Relaxed structures from a DFT study of these cases:
- tetrakis(dimethylamido)hafnium adsorbed on a full inhibitor layer of hexanethiol (bound by HexSH + OH* → C6H13S* + H2O; 4.2 per nm²) on amorphous HfO2 with 6.7 OH per nm²
- the reaction Hf(NMe2)4 → HfC8H24N4(H)* (in which the surface's O-H bond parts, with what it took from the surface in brackets; Hf(NMe2)4 = tetrakis(dimethylamido)hafnium) at a full inhibitor layer of hexanethiol (bound by HexSH + OH* → C6H13S* + H2O; 4.2 per nm²) on amorphous HfO2 with 6.7 OH per nm²
- the reaction [C6H13S]* + Hf(NMe2)4 → NMe2* + [C6H13S]Hf(NMe2)3 (Hf(NMe2)4 = tetrakis(dimethylamido)hafnium) at a full inhibitor layer of hexanethiol (bound by HexSH + OH* → C6H13S* + H2O; 4.2 per nm²) on amorphous HfO2 with 6.7 OH per nm²
- the reaction O-H* + Hf(NMe2)4 → O-Hf(NMe2)3* + HNMe2 (Hf(NMe2)4 = tetrakis(dimethylamido)hafnium) at a full inhibitor layer of hexanethiol (bound by HexSH + OH* → C6H13S* + H2O; 4.2 per nm²) on amorphous HfO2 with 6.7 OH per nm²
- tetrakis(dimethylamido)hafnium adsorbed on a full inhibitor layer of hexanethiol (bound by HexSH + OH* → C6H13S* + H2O; 4.2 per nm²), less one molecule per cell, on amorphous HfO2 with 6.7 OH per nm²
- the reaction Hf(NMe2)4 → HfC8H24N4(H)* (in which the surface's O-H bond parts, with what it took from the surface in brackets; Hf(NMe2)4 = tetrakis(dimethylamido)hafnium) at a full inhibitor layer of hexanethiol (bound by HexSH + OH* → C6H13S* + H2O; 4.2 per nm²), less one molecule per cell, on amorphous HfO2 with 6.7 OH per nm²
- the reaction [C6H13S]* + Hf(NMe2)4 → NMe2* + [C6H13S]Hf(NMe2)3 (Hf(NMe2)4 = tetrakis(dimethylamido)hafnium) at a full inhibitor layer of hexanethiol (bound by HexSH + OH* → C6H13S* + H2O; 4.2 per nm²), less one molecule per cell, on amorphous HfO2 with 6.7 OH per nm²
- the reaction O-H* + Hf(NMe2)4 → O-Hf(NMe2)3* + HNMe2 (Hf(NMe2)4 = tetrakis(dimethylamido)hafnium) at a full inhibitor layer of hexanethiol (bound by HexSH + OH* → C6H13S* + H2O; 4.2 per nm²), less one molecule per cell, on amorphous HfO2 with 6.7 OH per nm²

They can include metastable forms and reference structures, such as a clean host or a free molecule. Learned potentials proposed many of the starting structures, and made any amorphous part.

A slab (C24H62Hf28O59S4), relaxed in r2SCAN+rVV10 with the first 49 atoms held:
177
Lattice="11.0452 0 0 -0.3012 10.8186 0 0 0 32.5" pbc="T T F"
H 3.936 6.808 6
O 4.147 7.473 6.655
H 0.503 1.544 7.021
H 2.618 3.776 7.005
O 1.034 0.885 7.479
O 1.971 3.436 7.627
H 6.892 8.544 7.691
O 1.544 9.102 7.869
O 9.528 8.735 8.066
Hf 3.057 7.979 8.209
H 4.377 10.627 8.22
O 2.018 6.307 8.3
O 4.565 9.685 8.312
O 6.901 8.257 8.61
Hf -0.088 9.996 8.559
O 10.165 4.413 8.75
Hf 2.333 1.742 8.914
O 4.261 1.958 8.916
Hf 1.026 4.792 8.981
H 6.879 6.044 8.958
O 9.872 0.572 9.287
O 6.962 5.309 9.578
O 7.571 2.533 9.751
Hf 8.725 8.243 9.782
O 1.72 0.124 9.932
Hf 5.617 9.168 10.042
O 1.548 3.061 10.13
Hf 8.717 4.309 10.109
O 3.958 7.954 10.117
Hf 5.618 2.347 10.356
O 9.403 6.454 10.389
O 10.53 9.066 10.431
O 5.564 0.263 10.567
Hf 8.797 1.012 10.78
O 7.66 9.826 10.836
O 0.983 5.385 10.872
O 5.046 4.194 10.951
O 6.887 7.56 10.973
O 9.74 2.813 11.216
Hf 6.206 5.764 11.69
O 1.466 8.172 11.661
Hf 0.733 10.249 11.7
Hf -0.152 6.857 11.828
Hf 0.517 3.438 11.92
O 7.726 4.499 11.956
O 4.279 2.079 12.061
O 6.846 1.814 12.203
Hf 3.387 7.977 12.179
O 5.192 9.052 12.168
O 9.965 0.186 12.26
O 1.002 1.498 12.352
O 4.179 6.151 12.36
O 10.279 5.031 12.608
O 2.803 10.186 12.594
Hf 5.131 0.317 12.685
Hf 7.377 8.718 12.736
Hf 4.025 3.963 12.8
O 9.396 8.115 12.797
O 2.041 4.129 13.184
O 6.821 6.873 13.395
O 6.658 10.448 13.55
Hf 7.384 3.186 13.592
O 5.778 4.393 13.61
O 0.422 9.892 13.711
O 0.397 6.843 13.907
Hf 10.774 1.071 13.988
O 8.837 1.793 14.288
O -0.029 3.139 14.253
O 3.033 8.061 14.267
O 3.797 2.773 14.53
Hf 10.278 5.122 14.591
O 4.42 0.156 14.654
Hf 10.131 8.606 14.741
Hf 2.218 10.089 14.743
O 8.275 4.738 14.824
O 7.898 8.703 14.916
O 1.578 1.169 15.036
O 6.462 1.924 15.029
Hf 1.933 3.312 15.136
H 4.873 7.504 15.138
Hf 7.878 0.258 15.166
Hf 7.504 6.665 15.267
O 9.572 10.532 15.342
O 3.294 5.213 15.423
Hf 1.879 6.823 15.418
O 9.519 6.827 15.602
O 5.463 7.088 15.794
O 0.908 8.592 15.833
O 0.817 5.016 15.851
Hf 4.645 1.722 15.993
H 6.348 3.627 16.678
O 5.389 3.634 16.782
O 2.889 2.69 16.936
Hf 4.533 5.55 16.904
O 3.023 7.082 17.171
S 3.159 10.405 17.175
H 0.182 10.483 17.225
H 8.538 4.236 17.312
S 6.808 0.57 17.468
H 3.168 7.998 17.465
H 0.921 1.306 17.661
H 2.958 3.305 17.701
S 7.041 6.08 17.75
H 5.69 9.153 17.732
C 0.832 0.289 18.048
C 8.119 4.672 18.224
C 6.243 9.823 18.392
C 1.905 10.641 18.496
H 7.222 9.382 18.587
H 10.696 3.624 18.726
H 7.49 3.916 18.701
H 9.795 5.935 18.689
H 9.634 9.169 18.714
H 9.966 0.806 18.872
H 5.067 2.981 19.04
H 1.841 9.674 19.002
S 3.576 4.893 19.136
C 10.855 0.241 19.18
H 2.641 0.534 19.205
C 9.216 5.136 19.166
H 4.216 8.344 19.356
H 4.682 10.802 19.486
C 10.142 4.003 19.595
C 10.111 9.655 19.577
C 5.461 10.057 19.678
C 4.583 3.533 19.848
H -0.07 9.029 19.833
H 9.543 3.164 19.971
H 0.206 0.758 20.063
H 8.75 5.578 20.053
C 4.801 8.777 20.178
H 1.555 2.944 20.304
H 3.882 2.853 20.342
H 0.694 5.273 20.285
H 8.08 7.851 20.278
H 7.009 2.41 20.435
H 6.239 4.795 20.39
H 5.557 8.024 20.427
H 6.115 10.485 20.445
H 8.315 10.35 20.518
C 0.079 4.451 20.671
C 5.626 4.009 20.847
H 2.517 7.435 20.788
C 9.146 9.676 20.755
C 8.612 8.3 21.121
H 3.197 9.838 21.136
C 0.995 3.339 21.161
C 6.511 2.855 21.308
H 9.429 7.623 21.389
C 3.869 9 21.363
H 0.388 2.51 21.544
H 10.561 4.857 21.523
H 9.651 10.122 21.621
H 5.883 2.059 21.728
H 5.13 4.472 21.707
C 3.032 7.77 21.695
H 9.048 1.813 21.795
H 8.141 4.11 21.946
H 2.575 4.634 21.864
H 3.696 6.943 21.97
H 7.923 8.344 21.967
C 1.959 3.812 22.238
H 4.448 9.307 22.243
C 7.56 3.263 22.334
H 1.315 8.807 22.517
H 2.625 3.011 22.569
C 8.511 2.13 22.697
C 2.016 8.017 22.801
H 7.931 1.258 23.021
H 1.435 7.118 23.016
H 1.417 4.174 23.116
H 7.061 3.629 23.24
H 10.083 3.399 23.484
H 2.504 8.33 23.727
C 9.507 2.518 23.781
H 10.216 1.714 23.988
H 8.994 2.761 24.714

A slab (C24H62Hf28O59S4), relaxed in r2SCAN+rVV10 with the first 49 atoms held:
177
Lattice="11.0452 0 0 -0.3012 10.8186 0 0 0 32.5" pbc="T T F"
H 3.936 6.808 6
O 4.147 7.473 6.655
H 0.503 1.544 7.021
H 2.618 3.776 7.005
O 1.034 0.885 7.479
O 1.971 3.436 7.627
H 6.892 8.544 7.691
O 1.544 9.102 7.869
O 9.528 8.735 8.066
Hf 3.057 7.979 8.209
H 4.377 10.627 8.22
O 2.018 6.307 8.3
O 4.565 9.685 8.312
O 6.901 8.257 8.61
Hf -0.088 9.996 8.559
O 10.165 4.413 8.75
Hf 2.333 1.742 8.914
O 4.261 1.958 8.916
Hf 1.026 4.792 8.981
H 6.879 6.044 8.958
O 9.872 0.572 9.287
O 6.962 5.309 9.578
O 7.571 2.533 9.751
Hf 8.725 8.243 9.782
O 1.72 0.124 9.932
Hf 5.617 9.168 10.042
O 1.548 3.061 10.13
Hf 8.717 4.309 10.109
O 3.958 7.954 10.117
Hf 5.618 2.347 10.356
O 9.403 6.454 10.389
O 10.53 9.066 10.431
O 5.564 0.263 10.567
Hf 8.797 1.012 10.78
O 7.66 9.826 10.836
O 0.983 5.385 10.872
O 5.046 4.194 10.951
O 6.887 7.56 10.973
O 9.74 2.813 11.216
Hf 6.206 5.764 11.69
O 1.466 8.172 11.661
Hf 0.733 10.249 11.7
Hf -0.152 6.857 11.828
Hf 0.517 3.438 11.92
O 7.726 4.499 11.956
O 4.279 2.079 12.061
O 6.846 1.814 12.203
Hf 3.387 7.977 12.179
O 5.192 9.052 12.168
O 9.966 0.187 12.26
O 1.002 1.498 12.352
O 4.179 6.152 12.36
O 10.279 5.032 12.608
O 2.802 10.186 12.595
Hf 5.131 0.316 12.685
Hf 7.376 8.717 12.737
Hf 4.025 3.962 12.8
O 9.396 8.114 12.799
O 2.041 4.131 13.184
O 6.822 6.871 13.396
O 6.658 10.447 13.549
Hf 7.383 3.186 13.592
O 5.777 4.394 13.61
O 0.423 9.891 13.711
O 0.398 6.843 13.909
Hf 10.775 1.071 13.988
O 8.839 1.795 14.286
O -0.028 3.139 14.254
O 3.035 8.06 14.268
O 3.796 2.774 14.531
Hf 10.28 5.123 14.591
O 4.421 0.151 14.654
Hf 10.13 8.605 14.741
Hf 2.216 10.089 14.746
O 8.277 4.739 14.822
O 7.898 8.701 14.916
O 1.578 1.167 15.037
O 6.459 1.923 15.024
Hf 1.933 3.312 15.137
Hf 7.88 0.26 15.163
H 4.876 7.509 15.153
Hf 7.504 6.662 15.268
O 9.572 10.532 15.342
O 3.296 5.212 15.427
Hf 1.883 6.822 15.418
O 9.52 6.826 15.603
O 5.467 7.087 15.804
O 0.912 8.592 15.831
O 0.819 5.016 15.851
Hf 4.645 1.718 15.991
H 6.342 3.621 16.706
O 5.381 3.627 16.79
O 2.88 2.683 16.937
Hf 4.532 5.547 16.911
O 3.024 7.079 17.174
S 3.163 10.418 17.189
H 8.528 4.201 17.302
H 0.217 10.353 17.277
S 6.81 0.573 17.457
H 3.156 7.988 17.495
H 0.837 1.231 17.579
H 2.951 3.302 17.698
H 5.701 9.147 17.708
S 7.043 6.054 17.75
C 0.823 0.244 18.046
C 8.115 4.637 18.217
C 6.282 9.806 18.354
H 7.27 9.363 18.502
C 1.928 10.728 18.514
H 10.696 3.579 18.728
H 7.482 3.884 18.695
H 9.797 5.89 18.681
H 9.738 9.067 18.82
H 9.932 0.7 18.85
H 5.043 2.977 19.04
H 2.635 0.721 19.126
S 3.562 4.894 19.137
H 1.933 9.822 19.124
C 10.853 0.206 19.186
C 9.215 5.094 19.159
H 4.689 10.643 19.52
C 10.136 3.96 19.593
H 4.476 8.156 19.574
C 10.2 9.617 19.653
C 5.567 10.009 19.68
C 4.562 3.529 19.85
H 0.061 9.055 19.911
H 0.176 0.794 20.035
H 9.535 3.121 19.967
H 8.751 5.538 20.044
H 1.554 2.916 20.32
H 3.857 2.852 20.341
H 0.677 5.238 20.291
C 5.132 8.68 20.283
H 6.977 2.388 20.423
H 6.222 4.783 20.402
H 8.312 7.723 20.411
H 6.002 8.027 20.415
H 6.218 10.55 20.375
H 8.384 10.232 20.618
C 0.065 4.413 20.674
C 5.607 3.994 20.851
C 9.26 9.615 20.85
C 0.984 3.307 21.172
C 8.814 8.216 21.247
C 6.486 2.832 21.301
H 0.378 2.474 21.548
H 10.539 4.816 21.522
H 3.453 6.911 21.48
H 9.672 7.595 21.523
H 3.501 9.445 21.46
C 4.402 8.833 21.61
H 5.854 2.037 21.718
H 5.111 4.45 21.715
H 9.754 10.106 21.697
H 8.983 1.722 21.8
H 8.146 4.051 21.931
H 2.555 4.606 21.893
H 8.123 8.23 22.093
C 4.011 7.493 22.222
C 7.542 3.224 22.325
C 1.934 3.785 22.26
H 5.032 9.39 22.315
H 4.924 6.92 22.425
H 2.596 2.986 22.603
C 8.462 2.068 22.7
H 7.856 1.219 23.039
H 1.38 4.15 23.129
H 7.051 3.61 23.227
H 2.253 8.154 23.305
H 10.078 3.296 23.459
C 3.194 7.632 23.498
C 9.475 2.441 23.773
H 2.949 6.657 23.926
H 10.157 1.616 23.99
H 3.738 8.202 24.256
H 8.975 2.715 24.705

A slab (C32H86Hf29N4O59S4), relaxed in r2SCAN+rVV10 with the first 49 atoms held:
214
Lattice="11.0452 0 0 -0.3012 10.8186 0 0 0 35" pbc="T T F"
H 3.936 6.808 6
O 4.147 7.473 6.655
H 0.503 1.544 7.021
H 2.618 3.776 7.005
O 1.034 0.885 7.479
O 1.971 3.436 7.627
H 6.892 8.544 7.691
O 1.544 9.102 7.869
O 9.528 8.735 8.066
Hf 3.057 7.979 8.209
H 4.377 10.627 8.22
O 2.018 6.307 8.3
O 4.565 9.685 8.311
O 6.901 8.257 8.61
Hf -0.088 9.996 8.559
O 10.165 4.413 8.75
Hf 2.333 1.742 8.914
O 4.261 1.958 8.916
Hf 1.026 4.792 8.981
H 6.879 6.044 8.958
O 9.872 0.572 9.287
O 6.962 5.309 9.578
O 7.571 2.533 9.751
Hf 8.725 8.243 9.782
O 1.72 0.124 9.932
Hf 5.617 9.168 10.042
O 1.548 3.061 10.13
Hf 8.717 4.309 10.109
O 3.958 7.954 10.117
Hf 5.618 2.347 10.356
O 9.403 6.454 10.389
O 10.53 9.066 10.431
O 5.564 0.263 10.567
Hf 8.797 1.012 10.78
O 7.66 9.826 10.836
O 0.983 5.385 10.872
O 5.046 4.194 10.951
O 6.887 7.56 10.973
O 9.74 2.813 11.216
Hf 6.206 5.764 11.69
O 1.466 8.172 11.661
Hf 0.733 10.249 11.7
Hf -0.152 6.857 11.828
Hf 0.517 3.438 11.92
O 7.726 4.499 11.956
O 4.279 2.079 12.061
O 6.846 1.814 12.203
Hf 3.387 7.977 12.179
O 5.192 9.052 12.168
O 9.982 0.184 12.254
O 1.014 1.496 12.356
O 4.206 6.16 12.378
O 10.274 5.039 12.609
O 2.812 10.185 12.598
Hf 5.142 0.315 12.687
Hf 7.384 8.705 12.74
Hf 4.045 3.973 12.816
O 9.406 8.125 12.807
O 2.048 4.087 13.127
O 6.849 6.855 13.398
O 6.68 10.441 13.523
Hf 7.417 3.176 13.575
O 5.805 4.358 13.612
O 0.448 9.907 13.724
O 0.373 6.848 13.931
Hf 10.794 1.069 13.986
O -0.038 3.158 14.215
O 8.859 1.775 14.276
O 3.013 8.081 14.269
O 3.807 2.747 14.541
Hf 10.27 5.149 14.597
O 4.449 0.128 14.661
H 4.863 6.865 14.789
Hf 10.154 8.584 14.754
Hf 2.249 10.061 14.75
O 8.271 4.734 14.857
O 7.886 8.688 14.934
O 6.477 1.871 14.983
Hf 7.922 0.22 15.145
O 1.575 1.222 15.076
Hf 1.913 3.35 15.055
O 3.276 5.187 15.127
Hf 7.473 6.63 15.295
O 9.602 10.516 15.346
Hf 1.926 6.815 15.475
O 5.361 6.684 15.603
O 9.508 6.825 15.657
Hf 4.716 1.741 15.948
O 0.802 4.996 15.86
O 0.929 8.612 15.85
H 6.471 3.613 16.735
O 3.035 3.166 16.923
O 5.517 3.533 16.851
Hf 4.317 5.321 16.854
H 0.811 0.693 17.046
O 2.879 6.647 17.236
S 3.209 10.535 17.205
S 7.011 0.683 17.448
H 2.639 2.954 17.774
S 6.716 6.33 17.785
C 0.819 0.263 18.046
H 0.019 10.112 17.955
H 10.677 7.085 18.075
H 0.105 4.654 18.221
H 7.96 9.659 18.337
H 6.225 9.355 18.431
C 2.265 0.063 18.502
H 8.664 5.14 18.538
H 1.808 6.242 18.547
H 10.067 1.305 18.636
C 6.997 10.107 18.598
H 7.188 4.186 18.746
C 7.625 5.18 18.873
H 2.619 0.952 19.03
C 0.052 1.18 18.994
H 0.51 2.179 18.956
C 0.122 7.248 19.042
H 0.638 8.208 19.013
H 4.375 2.528 19.119
C 0.478 4.852 19.231
H 3.547 7.905 19.165
H 2.044 10.059 19.218
N 1.104 6.18 19.313
H 1.218 4.091 19.484
S 4.033 4.858 19.542
H 10.415 7.269 19.831
H 5.189 7.952 19.785
H 10.693 4.787 19.938
H 4.13 9.376 19.944
H 2.887 2.803 20.042
C 3.944 3.078 19.961
C 4.162 8.278 19.995
C 7.01 10.597 20.037
H 7.941 0.673 20.102
H 6.299 0.097 20.316
C 7.512 5.607 20.329
C 0.061 0.69 20.433
H 6.46 5.823 20.54
H 8.067 6.538 20.486
H 10.234 10.576 20.49
H 1.086 0.429 20.721
H 8.548 9.282 20.775
H 6.931 8.638 20.945
H 7.535 3.572 21.013
C 7.516 9.558 21.031
H 5.648 2.316 21.051
H 9.075 4.38 21.194
Hf 2.38 6.288 21.212
H 9.513 1.868 21.301
H 0.038 2.641 21.31
C 4.645 2.699 21.267
C 7.993 4.529 21.291
N 3.687 7.796 21.279
H 3.718 0.753 21.474
C 10.58 1.677 21.464
H 4.773 3.593 21.879
H -0.1 9.181 21.862
H 9.807 7.068 21.958
C 3.842 1.675 22.061
N 0.858 7.323 22.124
H 1.657 9.257 22.064
H 2.834 2.081 22.208
H 10.718 5.586 22.267
H 4.368 9.488 22.311
C 4.349 8.394 22.409
C 0.755 8.736 22.389
H 8.263 0.23 22.516
C 10.679 6.655 22.494
H 5.392 8.058 22.515
C 7.462 10.074 22.463
C 7.65 4.84 22.74
N 2.55 4.887 22.699
H 6.417 10.266 22.728
H 6.559 4.91 22.836
C 10.827 1.192 22.886
H 0.735 3.843 22.869
H 4.445 5.787 22.955
H 8.042 5.827 23.011
H 10.36 0.221 23.054
H 0.852 1.069 23.068
H 9.11 8.936 23.239
H 5.387 0.784 23.268
H 3.824 8.155 23.339
C 4.453 1.337 23.415
H 7.834 2.806 23.41
C 1.574 4.172 23.484
C 3.687 5.244 23.531
H 7.555 8.169 23.455
H 0.602 8.943 23.462
C 8.067 9.138 23.498
H 10.436 1.883 23.636
H 10.455 6.749 23.569
C 8.176 3.802 23.72
H 9.271 3.781 23.66
H 2.771 10.536 23.743
H 4.741 2.263 23.929
H 2.011 3.272 23.94
H 4.184 4.351 23.936
C 3.52 0.536 24.316
H 1.169 4.787 24.305
H 3.397 5.873 24.39
H 2.686 1.175 24.625
C 7.993 9.701 24.911
H 8.529 10.651 24.98
H 6.654 4.07 25.238
C 7.744 4.072 25.154
H 6.958 9.889 25.207
H 4.677 10.06 25.252
H 8.098 5.049 25.492
C 3.921 10.793 25.543
H 8.43 9.017 25.642
H 8.132 3.319 25.843
H 4.73 0.764 26.104
H 3.222 10.3 26.22

A slab (C32H86Hf29N4O59S4), relaxed in r2SCAN+rVV10 with the first 49 atoms held:
214
Lattice="11.0452 0 0 -0.3012 10.8186 0 0 0 35" pbc="T T F"
H 3.936 6.808 6
O 4.147 7.473 6.655
H 0.503 1.544 7.021
H 2.618 3.776 7.005
O 1.034 0.885 7.479
O 1.971 3.436 7.627
H 6.892 8.544 7.691
O 1.544 9.102 7.869
O 9.528 8.735 8.066
Hf 3.057 7.979 8.209
H 4.377 10.627 8.22
O 2.018 6.307 8.3
O 4.565 9.685 8.311
O 6.901 8.257 8.61
Hf -0.088 9.996 8.559
O 10.165 4.413 8.75
Hf 2.333 1.742 8.914
O 4.261 1.958 8.916
Hf 1.026 4.792 8.981
H 6.879 6.044 8.958
O 9.872 0.572 9.287
O 6.962 5.309 9.578
O 7.571 2.533 9.751
Hf 8.725 8.243 9.782
O 1.72 0.124 9.932
Hf 5.617 9.168 10.042
O 1.548 3.061 10.13
Hf 8.717 4.309 10.109
O 3.958 7.954 10.117
Hf 5.618 2.347 10.356
O 9.403 6.454 10.389
O 10.53 9.066 10.431
O 5.564 0.263 10.567
Hf 8.797 1.012 10.78
O 7.66 9.826 10.836
O 0.983 5.385 10.872
O 5.046 4.194 10.951
O 6.887 7.56 10.973
O 9.74 2.813 11.216
Hf 6.206 5.764 11.69
O 1.466 8.172 11.661
Hf 0.733 10.249 11.7
Hf -0.152 6.857 11.828
Hf 0.517 3.438 11.92
O 7.726 4.499 11.956
O 4.279 2.079 12.061
O 6.846 1.814 12.203
Hf 3.387 7.977 12.179
O 5.192 9.052 12.168
O 9.983 0.184 12.254
O 1.014 1.496 12.357
O 4.208 6.161 12.381
O 10.274 5.039 12.609
O 2.813 10.185 12.597
Hf 5.141 0.313 12.688
Hf 7.385 8.704 12.74
Hf 4.046 3.971 12.816
O 9.406 8.125 12.807
O 2.048 4.085 13.126
O 6.852 6.853 13.397
O 6.68 10.44 13.524
Hf 7.417 3.175 13.574
O 5.805 4.356 13.612
O 0.449 9.907 13.723
O 0.374 6.848 13.93
Hf 10.795 1.07 13.987
O -0.039 3.158 14.215
O 8.86 1.775 14.278
O 3.01 8.082 14.268
O 3.808 2.748 14.544
Hf 10.27 5.15 14.597
O 4.449 0.127 14.661
H 4.87 6.826 14.769
Hf 10.154 8.584 14.754
Hf 2.249 10.06 14.751
O 8.271 4.735 14.858
O 7.885 8.687 14.934
O 6.477 1.87 14.982
Hf 7.922 0.219 15.146
O 1.575 1.224 15.075
Hf 1.912 3.351 15.054
O 3.273 5.188 15.123
Hf 7.473 6.629 15.296
O 9.602 10.515 15.345
Hf 1.926 6.816 15.475
O 5.36 6.666 15.592
O 9.509 6.825 15.657
O 0.929 8.613 15.849
Hf 4.718 1.741 15.947
O 0.8 4.996 15.86
H 6.474 3.611 16.734
O 3.037 3.178 16.924
O 5.521 3.533 16.85
Hf 4.314 5.315 16.851
H 0.803 0.676 17.04
O 2.88 6.644 17.235
S 3.207 10.536 17.206
S 7.012 0.684 17.45
H 2.641 2.975 17.777
S 6.711 6.338 17.785
C 0.813 0.252 18.043
H 10.686 7.077 18.048
H 0.019 10.098 17.96
H 0.105 4.641 18.216
H 7.971 9.668 18.341
H 6.237 9.351 18.428
C 2.26 0.063 18.501
H 8.658 5.141 18.533
H 1.808 6.231 18.538
H 10.051 1.279 18.628
C 7.003 10.109 18.599
H 7.176 4.195 18.749
H 0.485 2.174 18.936
C 7.62 5.187 18.872
H 2.608 0.956 19.024
C 0.039 1.171 18.985
C 0.123 7.242 19.019
H 0.641 8.201 18.99
H 4.372 2.527 19.123
C 0.472 4.847 19.227
H 3.568 7.905 19.157
H 2.044 10.062 19.22
N 1.1 6.174 19.302
H 1.209 4.086 19.491
S 4.035 4.858 19.547
H 10.409 7.269 19.802
H 5.203 7.963 19.798
H 10.683 4.789 19.929
H 4.132 9.38 19.944
H 2.883 2.804 20.046
C 3.942 3.078 19.965
C 4.171 8.282 19.995
C 7.006 10.597 20.038
H 7.929 0.679 20.106
H 6.291 0.087 20.314
C 7.515 5.618 20.328
C 0.058 0.694 20.429
H 6.465 5.847 20.539
H 8.081 6.543 20.483
H 10.25 10.568 20.493
H 1.088 0.456 20.718
H 8.555 9.298 20.783
H 6.945 8.635 20.943
H 7.507 3.585 21.019
C 7.519 9.562 21.034
H 5.644 2.307 21.05
H 9.059 4.37 21.199
Hf 2.372 6.295 21.2
H 9.486 1.849 21.284
H -0.004 2.649 21.295
C 4.643 2.694 21.271
C 7.979 4.536 21.294
N 3.683 7.797 21.273
H 3.712 0.75 21.48
C 10.555 1.677 21.452
H 4.775 3.586 21.884
H 9.795 7.104 21.927
H -0.099 9.201 21.878
C 3.837 1.673 22.065
N 0.847 7.334 22.106
H 1.66 9.262 22.065
H 2.828 2.08 22.207
H 10.686 5.607 22.22
H 4.329 9.493 22.323
C 4.328 8.397 22.412
C 0.757 8.743 22.391
H 8.241 0.236 22.524
C 10.659 6.674 22.461
H 5.375 8.077 22.521
C 7.45 10.076 22.466
N 2.548 4.899 22.692
C 7.636 4.858 22.741
H 6.402 10.255 22.724
H 0.724 3.867 22.831
H 6.548 4.958 22.829
C 10.806 1.205 22.878
H 4.444 5.788 22.975
H 8.055 5.834 23.013
H 10.343 0.233 23.055
H 0.832 1.088 23.06
H 5.371 0.778 23.284
H 3.801 8.143 23.336
H 9.109 8.963 23.258
C 4.44 1.337 23.423
H 7.76 2.82 23.413
H 7.565 8.167 23.45
C 1.559 4.183 23.458
C 3.677 5.243 23.537
H 10.431 6.756 23.537
H 0.615 8.937 23.469
C 8.059 9.144 23.504
H 10.413 1.9 23.622
C 8.124 3.807 23.727
H 9.219 3.758 23.68
H 2.752 10.542 23.752
H 4.731 2.263 23.935
H 1.984 3.274 23.909
H 4.165 4.343 23.94
C 3.496 0.546 24.322
H 1.151 4.792 24.283
H 3.383 5.865 24.4
H 2.659 1.19 24.616
C 7.956 9.699 24.918
H 8.47 10.661 24.997
H 6.591 4.121 25.225
C 7.682 4.089 25.156
H 6.913 9.864 25.201
H 4.65 10.087 25.286
H 8.061 5.055 25.499
C 3.881 10.813 25.563
H 8.398 9.023 25.652
H 8.036 3.324 25.85
H 4.671 0.791 26.13
H 3.175 10.312 26.228
